Relaxed surfaces of Tm3S4 (Cmmm)

Miller indices refer to the conventional cell with roughly a = 10.8 Å, b = 7.6 Å, c = 3.8 Å. A slab's termination, or an adsorbate's site, needn't be the most stable one. Unless it was free, the lattice is the bulk crystal's, which may come from another functional.

A (100) slab (24 S and 18 Tm atoms), relaxed in r2SCAN+rVV10:
42
Lattice="3.834 0 0 0 15.2786 0 0 0 31.2824" pbc="T T F"
S 1.917 9.673 7.63
Tm 0 11.487 7.671
S 1.917 13.301 7.674
S 0 3.812 9.999
S 0 7.534 10.226
Tm 1.917 9.499 10.222
S 0 0.104 10.29
S 0 11.46 10.315
Tm 1.917 13.419 10.27
Tm 1.917 1.993 10.507
Tm 1.917 5.645 10.453
S 1.917 9.47 12.899
Tm 0 0.01 13.037
S 1.917 1.92 13.035
S 1.917 5.711 12.975
Tm 0 7.623 12.976
S 1.917 13.446 12.959
S 0 3.823 15.632
Tm 1.917 5.729 15.641
Tm 1.917 9.542 15.563
S 0 11.455 15.565
Tm 1.917 13.369 15.641
S 0 0.004 15.717
Tm 1.917 1.917 15.72
S 0 7.636 15.65
S 1.917 9.539 18.247
Tm 0 11.449 18.246
Tm 0 3.836 18.306
S 1.917 5.748 18.307
S 1.917 13.292 18.324
S 1.917 1.989 18.383
Tm 1.917 5.814 20.83
Tm 1.917 9.466 20.775
S 0 -0.002 20.967
S 0 11.355 20.993
Tm 1.917 13.319 21.012
Tm 1.917 1.96 21.061
S 0 3.925 21.056
S 0 7.647 21.283
S 1.917 13.437 23.608
Tm 0 15.251 23.612
S 1.917 1.786 23.652
